Relaxed point defects in TiSc2N3 (P-3m1)

Each is one defect in a periodic cell, named by the atoms that it adds and removes. Nearby atoms may have rearranged, and its site needn't be the most stable one. Unless it was free, the lattice is the bulk crystal's, which may come from another functional.

One N vacancy (N26Sc18Ti9), relaxed in r2SCAN:
53
Lattice="9.3096 0 0 -4.6548 8.0624 0 4.6548 2.6875 7.6485" pbc="T T T"
Ti 4.655 2.681 0.002
Ti -3.098 5.378 0.002
Ti 3.098 5.378 0.002
N 3.089 1.797 1.19
N 6.22 1.797 1.19
N -1.55 4.464 1.19
N 1.55 4.464 1.19
N 4.655 4.479 1.189
N -3.115 7.176 1.19
N 0 7.167 1.185
N 3.115 7.176 1.19
Sc 4.655 0.901 2.512
Sc 3.105 3.584 2.53
Sc 6.205 3.584 2.53
Sc -1.556 6.268 2.512
Sc 1.556 6.268 2.512
Sc 4.655 6.269 2.53
Sc 0 3.642 2.568
Sc -3.052 8.929 2.568
Sc 3.052 8.929 2.568
N 4.655 2.69 3.827
N 7.767 2.682 3.812
N 10.852 2.682 3.812
N 0 5.363 3.81
N 3.106 5.373 3.827
N 6.204 5.373 3.827
N -1.562 8.068 3.81
N 1.562 8.068 3.81
N 4.655 8.073 3.812
Sc 4.655 4.479 5.148
Sc 7.757 4.476 5.121
Sc 10.862 4.476 5.121
Sc 3.106 7.167 5.121
Sc 6.203 7.167 5.121
Sc 9.31 7.167 5.135
Sc 1.553 9.856 5.121
Sc 4.655 9.854 5.123
Sc 7.756 9.856 5.121
N 7.748 6.265 6.445
N 10.871 6.265 6.445
N 9.31 8.969 6.445
N 6.202 3.586 6.479
N 9.31 3.581 6.461
N 12.418 3.586 6.479
N 4.655 6.265 6.479
N 3.106 8.96 6.461
N 6.204 8.96 6.461
Ti 7.758 2.688 7.646
Ti 10.861 2.688 7.646
Ti 6.318 5.44 7.601
Ti 12.301 5.44 7.601
Ti 4.655 8.062 7.646
Ti 9.31 10.621 7.601
